Relaxed structures: P4/mbm YB4(100) on Fm-3m TiN(100)

3 cells of YB4(100) on 10 of TiN(100), with [011] along [010]; the film is strained by +4.1% and +0.7% in the plane and −0.8% along its normal. The learned potential PET-MAD placed the film on the substrate, for up to three pairs of terminations. DFT then relaxed up to 6 Å on each side of the interface, with the rest of the substrate held and the rest of the film rigid, and the same atoms of each slab alone.

The interface (96 B, 60 N, 60 Ti and 24 Y atoms), relaxed in r2SCAN+rVV10:
240
Lattice="-5.9858 5.9858 0 -8.9787 -5.9858 0 0 0 40.32" pbc="T T F"
N -8.977 -2.993 7.188
N -5.984 -2.993 7.188
N -11.97 0 7.188
N -8.977 0 7.188
N -5.984 0 7.188
N -2.992 0 7.188
N -8.977 2.992 7.188
N -5.984 2.993 7.188
N -2.991 2.993 7.188
N -5.984 5.985 7.188
Ti -7.482 -4.492 7.37
Ti -10.475 -1.499 7.37
Ti -7.482 -1.499 7.37
Ti -4.489 -1.499 7.37
Ti -10.475 1.494 7.37
Ti -7.482 1.494 7.37
Ti -4.489 1.494 7.37
Ti -1.496 1.494 7.37
Ti -7.482 4.487 7.37
Ti -4.489 4.487 7.37
N -7.482 -4.491 9.351
Ti -8.981 -2.995 9.371
Ti -5.988 -2.995 9.371
N -10.475 -1.498 9.351
N -7.483 -1.498 9.351
N -4.49 -1.498 9.351
Ti -11.974 -0.002 9.371
Ti -8.981 -0.002 9.371
Ti -5.988 -0.002 9.371
Ti -2.995 -0.002 9.371
Ti -0.002 -0.002 9.371
N -10.475 1.495 9.351
N -7.482 1.495 9.351
N -4.49 1.495 9.351
N -1.497 1.495 9.351
Ti -8.981 2.991 9.371
Ti -5.988 2.991 9.371
Ti -2.995 2.991 9.371
N -7.483 4.488 9.351
N -4.49 4.488 9.351
Ti -7.485 -4.49 11.451
N -8.979 -2.994 11.481
N -5.986 -2.994 11.481
Ti -10.478 -1.497 11.451
Ti -7.485 -1.497 11.451
Ti -4.492 -1.497 11.451
N -11.972 -0.001 11.481
N -8.979 -0.001 11.481
N -5.986 -0.001 11.481
N -2.993 -0.001 11.481
N 0 -0.001 11.481
Ti -10.478 1.496 11.451
Ti -7.485 1.496 11.451
Ti -4.492 1.496 11.451
Ti -1.499 1.496 11.451
N -8.979 2.992 11.481
N -5.986 2.992 11.481
N -2.993 2.992 11.481
Ti -7.485 4.489 11.451
Ti -4.492 4.489 11.451
N -7.483 -4.481 13.546
N -1.49 1.491 13.546
Ti -11.952 -2.998 13.621
Ti -8.977 -2.988 13.607
Ti -5.985 -2.976 13.618
N -13.462 -1.498 13.569
N -10.473 -1.484 13.583
N -7.49 -1.485 13.559
N -4.483 -1.502 13.559
Ti -11.972 0.008 13.61
Ti -8.976 -0.006 13.569
Ti -5.981 -0.006 13.608
Ti -2.982 -0.019 13.608
Ti -0.004 0.003 13.609
N -10.47 1.497 13.579
N -7.477 1.492 13.577
N -4.482 1.491 13.57
Ti -8.972 2.984 13.622
Ti -5.974 2.991 13.587
N -7.467 4.474 13.552
Ti -7.444 -4.5 15.642
Ti -1.509 1.509 15.636
N -11.946 -3.006 15.713
N -8.986 -2.974 15.707
N -5.986 -2.976 15.686
Ti -13.403 -1.523 15.713
Ti -4.492 -1.508 15.688
Ti -10.497 -1.417 15.73
Ti -7.541 -1.408 15.676
N -14.947 -0.007 15.699
N -11.965 0.031 15.714
N -8.979 0.017 15.719
N -5.977 -0.017 15.716
N -2.97 -0.031 15.667
Ti -10.403 1.463 15.74
Ti -7.467 1.467 15.713
Ti -4.531 1.505 15.716
N -8.954 2.986 15.732
N -5.952 2.971 15.734
Ti -7.394 4.399 15.656
Ti -6.059 -2.9 17.636
Ti -2.907 -0.114 17.61
Ti -8.991 -5.97 17.689
N -7.548 -4.406 17.715
Ti -8.973 -3 17.712
Ti -2.887 2.87 17.707
N -13.403 -1.466 17.82
N -7.568 -1.493 17.798
N -4.453 -1.534 17.78
Ti -6.054 -0.057 17.848
Ti -12.074 0.206 17.793
N -1.466 1.435 17.758
Ti -8.829 3.001 17.78
N -7.394 4.466 17.811
N -4.412 1.399 17.873
N -7.457 1.483 17.867
N -10.455 1.559 17.944
N -10.524 -1.462 17.97
Ti -5.834 3 17.99
Ti -9.084 -0.02 18.396
B -6.257 -0.707 20.113
B -13.071 0.988 20.107
Y -11.803 -1.405 20.233
Y -4.04 0.813 20.219
Y -10.713 2.4 20.239
B -5.38 3.106 20.201
B -9.438 0.013 20.745
B -10.431 -3.937 20.902
B -8.476 3.938 20.909
B -8.776 -4.447 20.974
B -7.783 -0.46 20.999
B -6.844 3.533 21.093
B -7.233 -3.612 21.186
B -6.842 -1.957 21.216
B -13.874 0.023 21.294
B -6.3 0.417 21.431
B -5.323 4.397 21.375
B -5.931 2.048 21.46
B -5.361 -1.095 21.623
B -12.325 0.852 21.707
B -4.393 2.923 21.676
B -3.723 -1.575 21.97
B -10.649 0.359 21.989
B -2.716 2.426 21.985
B -7.808 -4.683 22.555
Y -9.224 -2.155 22.589
B -6.845 -0.767 22.585
Y -1.292 -0.153 22.576
Y -8.282 1.765 22.638
B -5.856 3.315 22.659
Y -5.806 -3.158 23.599
Y -12.787 -1.114 23.643
B -3.351 -1.701 23.653
B -10.311 0.258 23.662
Y -4.82 0.849 23.66
B -2.366 2.281 23.662
B -8.196 -4.57 24.251
B -7.2 -0.648 24.28
B -6.195 3.403 24.321
B -9.842 -4.101 24.614
B -8.837 -0.134 24.63
B -7.845 3.879 24.629
B -10.754 -2.6 24.89
B -10.363 -0.979 24.901
B -2.772 -0.603 24.892
B -2.382 1.022 24.891
B -9.751 1.387 24.896
B -9.362 3.016 24.885
B -4.299 -1.457 25.176
B -11.279 0.544 25.166
B -3.302 2.542 25.178
B -5.949 -0.946 25.503
B -12.932 1.049 25.503
B -4.951 3.044 25.503
B -10.799 -3.856 26.142
B -2.818 -1.86 26.142
B -9.801 0.135 26.142
Y -8.342 -2.423 26.175
Y -7.345 1.567 26.175
Y -6.347 5.558 26.175
Y -11.831 -1.424 27.146
Y -3.85 0.571 27.146
Y -10.834 2.567 27.146
B -7.309 -4.856 27.179
B -6.312 -0.865 27.179
B -5.314 3.125 27.179
B -10.438 -3.936 27.819
B -9.441 0.054 27.819
B -8.443 4.045 27.819
B -8.789 -4.435 28.153
B -7.791 -0.444 28.153
B -6.793 3.546 28.153
B -7.267 -3.591 28.426
B -6.879 -1.973 28.427
B -13.863 0.022 28.427
B -6.269 0.4 28.426
B -5.882 2.017 28.427
B -5.272 4.39 28.426
B -5.353 -1.12 28.677
B -12.336 0.875 28.677
B -4.355 2.87 28.677
B -3.705 -1.601 29.029
B -10.688 0.394 29.029
B -2.707 2.39 29.029
B -7.819 -4.709 29.648
B -6.822 -0.718 29.648
B -5.824 3.272 29.648
Y -9.32 -2.122 29.681
Y -1.339 -0.127 29.681
Y -8.323 1.869 29.681
Y -5.727 -3.187 30.694
B -3.307 -1.726 30.702
Y -12.71 -1.191 30.694
B -10.29 0.269 30.702
Y -4.729 0.804 30.694
B -2.309 2.265 30.702
B -8.153 -4.585 31.345
B -7.156 -0.594 31.345
B -6.158 3.397 31.345
B -9.808 -4.11 31.602
B -8.81 -0.119 31.602
B -7.812 3.871 31.602
B -10.742 -2.602 31.99
B -10.345 -0.977 31.987
B -2.761 -0.607 31.99
B -2.364 1.018 31.987
B -9.745 1.388 31.99
B -9.347 3.014 31.987
B -4.256 -1.478 32.301
B -5.881 -1.029 32.315
B -11.239 0.517 32.301
B -12.865 0.967 32.315
B -3.258 2.512 32.301
B -4.884 2.962 32.315
Y -8.427 -2.328 33.111
Y -7.429 1.663 33.111
Y -6.432 5.653 33.111
B -10.637 -3.891 33.159
B -9.64 0.1 33.159
B -8.642 4.09 33.159

The strained slab of P4/mbm YB4(100) alone (96 B and 24 Y atoms), relaxed in r2SCAN+rVV10:
120
Lattice="-5.9858 5.9858 0 -8.9787 -5.9858 0 0 0 26.88" pbc="T T F"
Y -4.948 -3.284 6.935
Y -11.932 -1.289 6.935
B -6.097 -0.903 6.907
Y -3.951 0.707 6.935
B -13.08 1.092 6.907
B -5.099 3.087 6.907
B -8.705 -4.474 7.792
B -10.322 -4.038 7.834
B -7.707 -0.484 7.792
B -9.324 -0.048 7.835
B -6.71 3.507 7.792
B -8.327 3.943 7.834
B -7.198 -3.606 8.093
B -6.807 -1.972 8.091
B -13.79 0.024 8.091
B -6.201 0.385 8.093
B -5.809 2.019 8.091
B -5.203 4.375 8.093
B -5.285 -1.11 8.489
B -12.268 0.885 8.489
B -4.287 2.88 8.489
B -3.639 -1.584 8.752
B -10.622 0.411 8.752
B -2.641 2.406 8.752
B -7.744 -4.715 9.388
Y -9.168 -2.211 9.404
B -6.747 -0.724 9.388
Y -1.187 -0.215 9.404
Y -8.171 1.78 9.404
B -5.749 3.266 9.388
Y -5.753 -3.139 10.418
B -3.282 -1.708 10.443
Y -12.737 -1.143 10.418
B -10.266 0.288 10.443
Y -4.756 0.852 10.418
B -2.285 2.283 10.443
B -8.14 -4.583 11.062
B -7.143 -0.593 11.062
B -6.145 3.398 11.062
B -9.783 -4.105 11.415
B -8.785 -0.115 11.415
B -7.787 3.876 11.415
B -10.698 -2.596 11.668
B -10.306 -0.972 11.664
B -2.717 -0.601 11.668
B -2.325 1.024 11.664
B -9.7 1.394 11.668
B -9.308 3.019 11.664
B -4.245 -1.448 11.954
B -11.229 0.548 11.954
B -3.248 2.543 11.954
B -5.896 -0.942 12.282
B -12.879 1.053 12.282
B -4.898 3.048 12.282
B -10.745 -3.852 12.921
B -9.748 0.139 12.921
B -8.75 4.129 12.921
Y -8.289 -2.419 12.954
Y -7.291 1.571 12.954
Y -6.294 5.562 12.954
Y -11.778 -1.42 13.925
Y -3.797 0.575 13.925
Y -10.78 2.57 13.925
B -6.258 -0.861 13.958
B -13.242 1.134 13.958
B -5.261 3.129 13.958
B -10.385 -3.932 14.598
B -9.387 0.058 14.598
B -8.39 4.049 14.598
B -8.735 -4.431 14.932
B -7.738 -0.44 14.932
B -6.74 3.55 14.932
B -7.214 -3.587 15.205
B -6.826 -1.969 15.206
B -13.81 0.026 15.206
B -6.216 0.404 15.205
B -5.829 2.021 15.206
B -5.218 4.394 15.205
B -5.3 -1.117 15.456
B -12.283 0.879 15.456
B -4.302 2.874 15.456
B -3.652 -1.597 15.808
B -10.635 0.398 15.808
B -2.654 2.394 15.808
B -7.766 -4.705 16.427
B -6.768 -0.714 16.427
B -5.771 3.276 16.427
Y -9.267 -2.118 16.46
Y -1.286 -0.123 16.46
Y -8.269 1.872 16.46
B -11.235 -3.717 17.481
Y -5.674 -3.183 17.474
B -3.254 -1.722 17.481
Y -12.657 -1.187 17.474
B -10.237 0.273 17.481
Y -4.676 0.808 17.474
B -8.1 -4.581 18.124
B -7.102 -0.59 18.124
B -6.105 3.4 18.124
B -9.754 -4.106 18.381
B -8.757 -0.115 18.381
B -7.759 3.875 18.381
B -10.689 -2.598 18.77
B -10.292 -0.973 18.767
B -2.708 -0.603 18.77
B -2.311 1.022 18.767
B -9.691 1.392 18.77
B -9.294 3.018 18.767
B -4.203 -1.474 19.08
B -5.828 -1.025 19.094
B -11.186 0.521 19.08
B -12.812 0.97 19.094
B -3.205 2.516 19.08
B -4.831 2.966 19.094
B -10.584 -3.887 19.938
Y -8.374 -2.324 19.89
B -9.586 0.104 19.938
Y -7.376 1.667 19.89
B -8.589 4.094 19.938
Y -6.379 5.657 19.89
